Relaxed structures: amorphous Sn65Al19Si16 oxide

A learned potential made each cell by melting and quenching, and DFT then relaxed it at 0 K.

A cell of the glass, with its volume free (Al6O65Si6Sn22), relaxed in r2SCAN+rVV10:
99
Lattice="10.8308 0 0 0 10.8308 0 0 0 10.8308" pbc="T T T"
O 7.373 5.995 0.059
O 10.368 8.441 0.239
O 6.098 1.717 0.353
O 5.275 4.21 0.398
Al 0.076 10.06 0.404
Sn 7.794 0.608 0.471
O 3.317 10.611 0.544
O 2.645 4.783 0.643
Al 8.951 5.056 0.584
O 10.569 5.832 0.564
Sn 0.893 3.702 1.087
Si 0.075 7.286 1.195
Si 5.442 2.837 1.336
O 9.759 3.525 1.307
O 4.667 6.855 1.347
O 1.759 7.438 1.355
Sn 5.826 8.64 1.545
Al 2.921 1.118 1.637
O 1.338 1.857 1.607
O 7.231 10.038 1.742
Sn 6.274 5.588 1.837
O 4.027 2.404 1.879
O 0.908 10.075 1.911
O 8.298 1.483 2.21
O 8.221 5.184 2.233
Sn 2.998 5.946 2.308
O 6.459 3.49 2.426
O 7.058 7.417 2.498
Sn 2.454 8.985 2.636
O 10.31 7.399 2.719
O 4.433 9.23 2.819
O 1.374 4.704 2.892
Sn 8.564 3.317 2.997
O 2.79 0.273 3.211
O 4.675 5.356 3.393
O 9.543 10.139 3.364
Sn 0.565 0.355 3.618
Sn 8.742 8.143 3.643
O 5.921 0.887 3.746
O 2.549 7.25 3.813
Sn 7.814 0.32 3.854
O 10.427 2.093 3.861
O 9.486 4.456 4.406
Al 0.414 4.656 4.378
O 7.255 9.264 4.415
O 1.458 9.46 4.378
Sn 4.489 10.682 4.498
O 7.987 2.257 4.707
Si 4.725 5.109 5.032
O 7.953 6.838 5.027
O 6.057 4.245 5.248
O 0.148 6.198 5.189
Sn 1.135 7.849 5.429
O 3.305 4.512 5.466
O 3.557 1.175 5.575
O 0.915 0.862 5.699
O 10.009 8.591 5.674
O 4.809 9.161 5.67
O 9 0.295 5.843
O 0.731 3.678 5.83
Sn 10.083 2.104 5.909
O 4.931 6.474 5.958
Sn 6.463 8.074 6.03
Sn 9.117 5.632 6.194
Sn 6.879 2.872 6.328
Si 2.332 1.022 6.589
Al 2.263 3.926 6.721
Si 9.215 9.68 6.668
O 8.782 3.548 6.804
O 6.041 1.252 6.948
O 2.186 7.647 7.026
O 7.797 9.057 7.09
O 2.292 2.376 7.45
O 7.535 6.093 7.417
O 2.439 10.568 7.549
O 10.417 5.514 7.726
Sn 3.791 6.823 7.727
O 5.535 7.99 7.919
O 10.319 1.932 8.044
O 10.081 9.98 7.961
O 2.72 5.01 8.098
O 6.327 3.511 8.289
Sn 10.278 3.841 8.707
Sn 5.827 1.572 8.936
Al 10.29 0.457 9.022
O 4.926 10.536 8.991
Sn 6.93 5.268 9.086
O 4.893 5.746 9.125
Si 5.184 8.923 9.198
O 7.626 0.811 9.336
O 3.586 8.452 9.368
Sn 2.877 10.442 9.442
O 4.01 2.293 9.537
Sn 3.652 4.226 9.793
O 8.677 4.233 9.8
O 0.964 3.521 9.923
O 0.976 10.706 9.859
O 6.15 8.693 10.438
O 9.689 0.383 10.745

A cell of the glass, with its volume free (Al6O63Si5Sn22), relaxed in r2SCAN+rVV10:
96
Lattice="10.5839 0 0 0 10.5839 0 0 0 10.5839" pbc="T T T"
Si 10.279 4.162 0.185
O 9.053 5.394 0.164
Sn 1.099 8.592 0.204
O 4.734 9.805 0.313
O 0.034 10.455 0.267
Sn 4.89 4.504 0.367
O 2.109 6.722 0.438
O 0.897 2.775 0.597
Sn 5.088 1.146 0.858
O 9.977 8.077 1.07
O 2.885 4.344 1.354
O 0.41 5.085 1.486
Sn 8.976 9.956 1.455
O 3.078 0.909 1.581
Si 1.966 5.633 1.632
O 7.02 9.412 1.687
O 2.01 9.023 1.918
Sn 9.345 6.439 1.979
O 5.346 5.176 2.224
Sn 2.004 2.588 2.276
O 5.939 2.012 2.371
O 7.499 6.972 2.442
O 8.844 1.062 2.607
Si 2.405 10.389 2.665
O 8.561 4.698 2.929
O 1.085 0.762 3.009
Al 6.937 5.399 3.032
O 2.362 6.206 3.061
O 9.007 8.997 3.27
Al 7.124 8.53 3.377
O 0.41 3.262 3.464
O 5.304 8.016 3.452
O 3.42 2.629 3.641
Sn 7.123 1.285 3.726
O 10.402 6.509 3.704
Sn 4.396 6.257 3.918
O 3.32 10.217 3.952
O 6.481 10.07 4.237
Sn 10.314 1.618 4.472
Sn 9.858 4.704 4.595
O 6.254 5.718 4.604
Al 1.491 6.783 4.606
O 8.21 2.584 4.773
Si 4.158 3.231 4.924
O 3.147 7.503 4.938
O 5.756 2.902 4.974
Sn 4.553 9.112 5.027
O 3.777 4.787 5.061
O 7.782 7.893 5.105
Sn 9.439 8.916 5.273
O 9.255 0.266 5.369
O 1.059 5.276 5.518
O 1.459 1.584 5.614
O 0.644 8.06 5.581
O 8.332 5.242 5.796
O 10.165 3.204 6
O 4.869 0.291 6.087
Al 7.08 6.626 6.147
Sn 7.175 3.628 6.284
O 5.433 7.668 6.276
O 3.556 2.693 6.367
Sn 1.47 3.516 6.577
O 2.727 9.559 6.76
Sn 2.876 0.9 6.882
O 6.07 5.286 7.28
Si 5.782 0.547 7.434
O 9.875 9.248 7.396
O 6.447 2.054 7.538
Sn 1.211 8.508 7.508
O 2.704 7.082 7.72
O 6.954 10.08 7.653
O 2.578 4.441 7.841
Sn 4.658 6.642 7.83
O 7.847 7.076 7.803
O 8.24 3.878 8.069
O 1.521 1.732 8.243
Al 8.551 9.926 8.367
O 4.432 0.518 8.454
O 9.095 1.034 8.676
O 4.992 8.316 8.939
Sn 7.713 5.633 9.127
Sn 1.934 5.784 9.097
O 0.561 7.422 9.096
Sn 7.608 2.417 9.331
Al 3.918 9.641 9.321
O 0.436 4.516 9.374
O 2.178 9.508 9.361
O 4.027 5.671 9.569
Sn 0.202 1.525 9.701
O 8.245 9.255 9.981
O 6.668 4.091 10.106
O 6.758 0.976 10.328
O 6.514 6.646 10.428
O 4.311 2.687 10.532
O 9.283 2.853 10.466
Sn 6.418 8.605 10.492

A cell of the glass, with its volume free (Al8O66Si5Sn22), relaxed in r2SCAN+rVV10:
101
Lattice="10.8628 0 0 0 10.8628 0 0 0 10.8628" pbc="T T T"
O 10.684 3.222 0.115
O 8.416 4.693 0.125
O 7.984 2.403 0.175
O 7.798 10.152 0.196
Sn 0.644 10.426 0.23
O 4.842 0.04 0.313
Sn 6.648 0.949 0.313
Al 6.863 3.957 0.416
O 7.668 7.24 0.62
Sn 3.243 7.993 0.648
O 9.886 0.824 0.761
O 1.862 0.9 0.932
O 5.641 2.65 0.891
O 10.317 9.262 1.297
O 3.711 4.423 1.432
Al 10.837 3.764 1.742
O 5.709 8.66 1.698
Sn 10.246 7.266 1.833
O 0.512 5.461 1.85
O 3.106 9.524 1.88
O 6.819 4.351 2.287
Sn 8.878 10.493 2.259
O 6.839 0.421 2.372
Sn 4.888 10.411 2.449
O 2.988 7.141 2.526
O 1.383 3.163 2.617
O 9.358 3.487 2.576
Sn 7.074 7.437 2.593
Sn 5.016 3.239 2.733
Sn 2.325 5.212 2.724
O 8.743 6.106 2.745
O 4.058 1.413 2.823
Sn 2.014 1.283 2.884
O 8.558 8.651 2.977
Si 8.284 4.528 3.09
O 0.554 7.784 3.301
Al 2.502 8.799 3.515
O 1.358 10.258 3.536
O 9.792 0.529 3.758
O 3.624 4.189 3.845
O 5.974 6.607 3.927
O 3.962 9.868 4.205
O 1.222 5.362 4.493
O 8.105 4.469 4.676
O 5.542 3.07 4.764
O 2.037 1.395 4.938
Sn 0.388 7.286 5.193
O 2.242 8.08 5.168
Sn 0.255 10.803 5.196
Al 4.336 4.328 5.478
O 3.976 6.065 5.573
O 10.259 8.974 5.665
Sn 3.471 0.292 5.936
Sn 5.948 6.789 5.908
Si 1.456 4.718 5.971
Sn 7.173 3.44 6.059
O 7.48 7.963 6.088
O 2.752 3.815 6.338
O 9.737 6.441 6.284
O 0.044 4.068 6.411
O 5.302 10.65 6.39
O 7.591 1.643 6.509
Al 3.086 7.249 6.5
O 5.787 4.811 6.592
O 10.383 0.945 6.693
O 1.817 10.2 6.658
O 1.526 6.179 6.778
O 4.703 7.938 6.988
Si 9.793 5.006 7.126
Sn 9.057 8.368 7.256
O 8.376 4.372 7.423
Sn 6.847 0.16 7.546
O 3.663 1.684 7.492
O 8.549 10.14 7.888
Al 2.608 3.076 8.083
Si 10.821 1.269 8.192
O 2.656 7.857 8.206
O 0.147 8.186 8.199
O 1.072 2.385 8.291
Al 1.6 9.441 8.345
Al 4.392 8.691 8.548
O 10.342 5.454 8.633
O 2.536 4.838 8.741
O 5.976 9.533 8.793
O 3.335 10.127 8.796
O 7.969 7.538 8.875
O 9.542 1.714 9.102
Sn 1.206 6.573 9.101
O 0.561 10.791 9.063
O 6.142 1.302 9.159
Sn 4.158 0.95 9.398
O 3.438 2.755 9.738
Sn 8.846 6.164 9.941
O 4.735 7.861 10.152
Sn 3.822 4.672 10.326
O 5.756 4.92 10.255
Sn 6.698 8.607 10.403
O 1.717 8.853 10.4
Si 9.56 2.15 10.655
O 2.498 6.295 10.726
O 10.506 6.941 10.71

A cell of the glass, with its volume free (Al6O67Si6Sn23), relaxed in r2SCAN+rVV10:
102
Lattice="10.8474 0 0 0 10.8474 0 0 0 10.8474" pbc="T T T"
O 3.204 2.892 0.118
O 5.372 8.647 0.444
O 5.841 4.208 0.622
O 8.116 9.877 0.623
Si 0.405 1.719 0.679
O 2.419 5.101 0.735
O 1.035 7.391 0.749
Al 8.085 0.809 0.788
O 9.716 1.384 0.825
Si 3.864 8.172 0.753
Sn 0.701 9.373 1.026
O 2.936 9.544 1.106
Sn 7.116 8.085 1.226
O 1.231 0.474 1.396
O 4.995 1.242 1.414
O 0.868 3.098 1.373
Si 2.441 3.572 1.512
Si 9.324 5.509 1.525
O 8.789 7.069 1.961
O 8.239 4.501 2.136
Al 6.509 4.738 2.084
O 3.666 7.248 2.092
Sn 3.298 0.388 2.27
Sn 1.892 6.315 2.259
O 6.144 6.492 2.313
O 7.455 0.919 2.443
O 10.702 5.658 2.498
O 10.214 9.231 2.562
O 2.916 2.338 2.7
O 2.561 4.569 2.999
O 6.847 9.013 3
Al 6.003 1.787 3.066
O 5.541 3.628 3.146
Sn 8.478 10.168 3.391
O 1.288 7.624 3.628
O 4.832 0.575 3.727
Sn 10.103 7.324 3.656
O 2.07 10.474 3.676
O 9.599 0.829 4.063
Sn 5.495 7.155 4.113
O 4.064 8.741 4.248
O 0.607 2.816 4.627
Sn 2.542 3.3 4.572
Al 2.2 8.873 4.561
O 6.743 2.281 4.715
O 7.015 5.645 4.671
O 8.975 8.588 4.705
Sn 0.594 0.691 4.938
Sn 5.347 10.111 5.114
Sn 5.787 4.051 5.163
O 4.411 5.74 5.171
O 10.004 6.062 5.237
O 7.448 10.6 5.326
O 0.679 9.584 5.435
O 2.445 1.359 5.609
O 6.229 8.372 5.565
O 9.036 3.6 5.678
Sn 8.344 1.672 5.758
O 4.173 2.971 5.832
O 1.942 4.895 5.822
O 2.313 7.958 6.092
Sn 0.081 4.156 6.228
Sn 8.32 5.461 6.273
O 10.119 0.953 6.5
Sn 8.038 8.877 6.464
O 4.659 0.262 6.631
Si 3.672 1.525 6.698
Sn 3.153 6.329 6.904
O 6.529 4.543 6.998
O 7.684 7.04 7.273
Sn 0.866 8.831 7.347
O 7.387 1.803 7.425
O 0.976 2.813 7.465
O 4.519 7.623 7.566
O 9.818 5.148 7.661
O 9.687 8.876 7.651
O 1.361 10.581 8.024
O 3.315 1.831 8.216
O 1.337 7.098 8.198
O 7.064 9.38 8.213
Sn 10.819 1.118 8.392
O 3.07 5.081 8.539
Sn 6.155 7.566 8.641
Si 6.34 4.401 8.668
O 5.314 3.179 8.903
Al 8.063 2.074 8.987
O 9.732 2.699 9.047
Sn 2.21 3.262 9.046
O 9.022 0.401 9.107
O 7.813 3.998 9.181
Al 9.701 4.448 9.336
O 5.811 5.775 9.273
Sn 8.786 9.328 9.543
O 0.743 4.581 9.594
Sn 1.844 6.249 9.923
O 1.067 1.703 10.015
O 7.675 7.671 10.135
O 10.707 9.33 10.125
O 3.344 7.508 10.239
O 7.09 1.631 10.455
Sn 5.259 2.538 10.756
O 9.551 5.391 10.816

A cell of the glass, with its volume free (Al6O65Si6Sn22), relaxed in r2SCAN+rVV10:
99
Lattice="10.6686 0 0 0 10.6686 0 0 0 10.6686" pbc="T T T"
Si 9.658 6.177 0.127
O 1.563 3.604 0.216
O 6.791 8.604 0.261
O 9.253 4.62 0.393
Si 5.832 7.342 0.507
O 2.124 1.123 0.742
Sn 10.263 2.99 0.789
O 4.412 8.139 0.85
O 5.181 3.985 0.994
Sn 6.516 2.363 1.155
O 9.209 7.125 1.294
O 8.632 2.011 1.457
Al 2.665 8.078 1.517
O 6.713 0.375 1.621
Sn 4.791 10.217 1.629
O 10.432 10.532 1.605
O 6.245 6.551 1.921
O 4.573 1.583 1.987
Sn 2.713 2.361 2.182
O 0.956 8.226 2.2
O 0.666 2.843 2.467
O 3.217 6.637 2.479
O 2.977 9.676 2.484
Sn 8.54 0.247 2.61
O 6.89 3.62 2.744
Al 9.982 7.609 2.792
Sn 5.253 4.873 2.859
O 8.39 8.919 2.894
O 3.357 4.085 2.966
O 0.162 5.876 3.233
O 5.555 9.067 3.282
Sn 1.004 9.986 3.286
Sn 7.001 7.627 3.527
Sn 2.155 5.657 3.761
O 8.582 6.441 3.834
O 10.142 0.605 3.937
O 2.12 1.296 3.897
O 9.286 3.732 4.134
O 7.624 1.066 4.232
Si 9.686 5.341 4.297
O 10.374 8.607 4.323
Sn 0.212 2.37 4.402
O 5.821 6.178 4.366
Sn 7.341 2.911 4.633
O 1.309 4.066 4.69
O 4.935 0.367 4.842
O 5.491 3.633 4.862
Si 5.234 9.441 4.866
O 1.758 7.155 5.155
O 1.391 10.155 5.444
O 3.483 5.28 5.486
O 3.866 8.826 5.478
Sn 3.111 0.45 5.594
O 6.496 8.683 5.595
O 10.112 5.646 5.818
Sn 0.564 8.44 6.101
O 3.349 2.404 6.226
Sn 5.794 5.139 6.185
O 7.653 4.12 6.276
O 0.394 2.448 6.408
Sn 2.09 3.931 6.498
Sn 3.197 7.085 6.54
O 7.317 6.466 7.014
O 5.001 6.747 7.136
O 9.839 7.856 7.326
Al 6.347 7.976 7.328
O 6.413 1.647 7.449
Sn 8.929 5.437 7.379
O 3.862 0.233 7.457
O 1.916 5.664 7.513
O 2.159 8.448 7.62
Sn 4.573 2.084 7.817
O 5 4.122 7.79
O 8.803 2.209 8.076
Al 10.472 2.626 8.143
O 7.62 8.791 8.346
O 1.676 3.156 8.386
O 10.237 4.427 8.433
O 5.218 8.879 8.444
Si 7.428 1.781 8.733
Si 9.107 8.283 8.737
O 1.886 0.384 9.03
Sn 3.364 9.594 8.997
O 8.946 6.72 9.349
Sn 1.555 5.082 9.437
O 7.421 0.444 9.593
O 3.876 2.581 9.61
O 9.947 9.318 9.579
Al 6.421 9.69 9.589
Al 2.105 2.077 9.847
O 6.727 2.901 9.829
Sn 4.928 4.56 9.78
O 0.036 1.798 9.857
O 3.34 5.682 9.913
O 5.976 6.246 9.995
O 4.788 10.496 10.276
O 0.577 6.363 10.516
Sn 0.68 10.334 10.515
O 2.17 8.906 10.563

A cell of the glass, with its volume free (Al6O63Si5Sn22), relaxed in r2SCAN+rVV10:
96
Lattice="10.7152 0 0 0 10.7152 0 0 0 10.7152" pbc="T T T"
O 2.485 8.093 0.039
O 10.132 4.162 0.18
O 8.762 9.982 0.386
O 5.676 6.987 0.623
O 6.326 0.601 0.709
Sn 7.862 8.058 0.707
Sn 10.696 10.547 0.845
O 8.364 2.494 1.018
Sn 5.353 5.054 1.15
O 1.963 10.663 1.342
O 0.101 1.767 1.402
Si 9.798 3.103 1.409
O 4.206 9.249 1.412
Al 6.913 1.957 1.723
Al 2.414 8.914 1.722
O 1.963 3.866 1.796
Sn 2.304 1.878 1.935
O 0.49 8.882 1.867
O 5.809 3.253 2.116
O 8.963 7.28 2.176
O 6.967 5.566 2.333
O 6.869 8.815 2.316
Sn 5.519 10.361 2.426
O 4.058 1.137 2.763
O 9.929 3.79 2.818
O 4.452 5.205 2.93
O 2.495 7.7 3.015
O 6.948 0.946 3.202
Sn 10.449 7.959 3.412
Sn 7.324 7.185 3.551
Sn 6.302 4.323 3.844
O 10.614 6.069 3.935
O 1.79 1.338 3.961
O 9.608 0.573 4.106
Sn 3.661 6.543 4.127
O 7.875 3.147 4.216
Al 9.255 4.481 4.235
O 4.772 9.877 4.261
O 5.526 7.43 4.414
O 8.701 8.376 4.508
Al 8.126 1.409 4.553
O 0.743 9.147 4.624
O 7.918 5.605 4.656
Sn 3.572 0.685 4.806
O 2.343 5.258 4.867
Si 0.83 5.612 5.225
Sn 0.439 0.579 5.3
O 4.046 2.442 5.403
O 5.2 4.738 5.416
O 10.579 4.299 5.552
Al 5.078 8.768 5.682
O 3.54 7.809 5.838
O 7.371 0.322 5.856
O 2.216 10.497 6.1
Sn 8.349 9.337 6.171
O 8.999 2.173 6.25
O 0.735 6.797 6.306
Sn 1.731 8.502 6.28
Si 4.786 3.471 6.375
O 6.589 8.38 6.61
O 10.234 9.996 6.681
O 4.743 10.259 6.677
O 0.763 1.778 6.982
O 6.133 2.852 7.003
Sn 10.222 3.386 7.399
Sn 7.551 1.611 7.538
O 3.922 4.155 7.583
O 8.84 8.179 7.783
O 6.918 5.424 7.975
O 3.632 1.413 8.067
O 9.639 5.133 8.086
Si 4.626 0.146 8.17
Sn 7.058 7.376 8.334
O 1.401 8.511 8.285
O 8.446 0.032 8.635
Sn 10.112 9.549 8.64
O 6.106 0.671 8.726
O 4.981 7.095 8.712
Sn 1.844 1.611 8.775
O 8.63 2.766 8.808
O 1.113 3.471 8.771
Sn 5.112 5.031 8.844
O 4.027 9.822 9.233
O 0.474 0.281 9.575
Sn 8.435 4.656 9.576
O 1.335 6.041 9.699
Si 1.289 7.621 9.714
O 6.686 8.923 9.892
O 8.153 6.68 10.017
Al 7.247 10.653 10.021
O 10.587 8.336 10.173
O 6.462 4.302 10.267
Sn 4.549 8.302 10.351
O 3.84 4.895 10.458
O 2.496 2.256 10.578
Sn 1.737 4.283 10.557
